Relaxed point defects in FeSi2 (P4/mmm)

Each is one defect in a periodic cell, named by the atoms that it adds and removes. Nearby atoms may have rearranged, and its site needn't be the most stable one. Unless it was free, the lattice is the bulk crystal's, which may come from another functional.

Pt in place of one Fe atom (Fe17PtSi36, net moment 5.2 μB), relaxed in r2SCAN:
54
Lattice="0 8.0512 -5.1016 8.0512 0 -5.1016 0 -8.0512 -5.1016" pbc="T T T"
Si 6.713 -4.009 -11.579
Si 4.043 -1.338 -11.579
Si 6.716 -1.335 -11.585
Si 4.043 1.338 -11.579
Si 6.716 1.335 -11.585
Si 6.713 4.009 -11.579
Fe 5.392 -2.66 -10.203
Fe 2.694 0 -10.203
Fe 5.406 0 -10.203
Fe 5.392 2.66 -10.203
Si 6.605 -6.605 -8.793
Si 4.026 -4.026 -8.816
Si 6.713 -4.009 -8.827
Si 1.446 -1.446 -8.793
Si 4.043 -1.338 -8.827
Si 6.716 -1.335 -8.822
Si 4.043 1.338 -8.827
Si 6.716 1.335 -8.822
Si 1.446 1.446 -8.793
Si 4.026 4.026 -8.816
Si 6.713 4.009 -8.827
Si 6.605 6.605 -8.793
Si 1.446 -6.605 -6.512
Si 1.338 -4.009 -6.478
Si 4.026 -4.026 -6.489
Si 6.605 -1.446 -6.512
Si 1.335 -1.335 -6.483
Si 4.009 -1.338 -6.478
Si 1.335 1.335 -6.483
Si 4.009 1.338 -6.478
Si 6.605 1.446 -6.512
Si 1.338 4.009 -6.478
Si 4.026 4.026 -6.489
Si 1.446 6.605 -6.512
Fe 0 -5.357 -5.102
Fe 2.74 -5.311 -5.102
Fe 2.66 -2.66 -5.102
Fe 5.311 -2.74 -5.102
Fe 0 -2.646 -5.102
Fe 0 0 -5.102
Fe 2.646 0 -5.102
Fe 5.357 0 -5.102
Fe 0 2.646 -5.102
Fe 2.66 2.66 -5.102
Fe 5.311 2.74 -5.102
Fe 2.74 5.311 -5.102
Fe 0 5.357 -5.102
Si 1.338 -4.009 -3.726
Si 1.335 -1.335 -3.72
Si 4.009 -1.338 -3.726
Si 1.335 1.335 -3.72
Si 4.009 1.338 -3.726
Si 1.338 4.009 -3.726
Pt 0 0 0

Pt in place of one Si atom (Fe18PtSi35), relaxed in r2SCAN:
54
Lattice="0 8.0512 -5.1016 8.0512 0 -5.1016 0 -8.0512 -5.1016" pbc="T T T"
Si 6.691 -4.007 -11.599
Si 4.044 -1.36 -11.599
Si 6.725 -1.326 -11.58
Si 4.054 1.342 -11.6
Si 6.701 1.342 -11.57
Si 6.725 4.01 -11.58
Fe 8.008 -5.324 -10.348
Fe 2.727 -0.043 -10.348
Fe 5.366 -5.365 -10.181
Fe 2.687 -2.685 -10.181
Fe 5.367 -2.684 -10.203
Fe 8.048 -2.682 -10.181
Fe 5.369 -0.003 -10.181
Fe 8.043 -0.008 -10.171
Fe 5.369 2.687 -10.181
Fe 8.043 2.692 -10.171
Fe 8.048 5.366 -10.181
Si 6.828 -6.709 -8.818
Si 4.037 -4.014 -8.817
Si 6.719 -4.035 -8.826
Si 6.697 -1.354 -8.817
Si 4.016 -1.333 -8.826
Si 1.342 -1.224 -8.818
Si 3.907 1.342 -8.818
Si 6.68 1.342 -8.819
Si 4.016 4.016 -8.826
Si 6.697 4.037 -8.817
Si 6.719 6.719 -8.826
Pt 1.342 1.342 -8.637
Si 1.342 -6.709 -6.486
Si 1.342 -3.997 -6.498
Si 4.044 -4.007 -6.497
Si 1.342 -1.35 -6.469
Si 6.691 -1.36 -6.497
Si 4.01 -1.326 -6.478
Si 4.034 1.342 -6.469
Si 6.681 1.342 -6.498
Si 1.342 4.034 -6.469
Si 4.01 4.01 -6.478
Si 1.342 6.681 -6.498
Si 1.342 1.342 -6.397
Fe 2.727 -5.324 -5.247
Fe 8.008 -0.043 -5.247
Fe 2.687 -2.682 -5.08
Fe 5.367 -2.684 -5.101
Fe 2.692 -0.008 -5.069
Fe 5.366 -0.003 -5.08
Fe 2.692 2.692 -5.069
Si 1.342 -4.144 -3.717
Si 1.342 -1.371 -3.717
Si 4.037 -1.354 -3.716
Si 1.342 1.342 -3.703
Si 4.055 1.342 -3.717
Si 1.342 4.055 -3.717
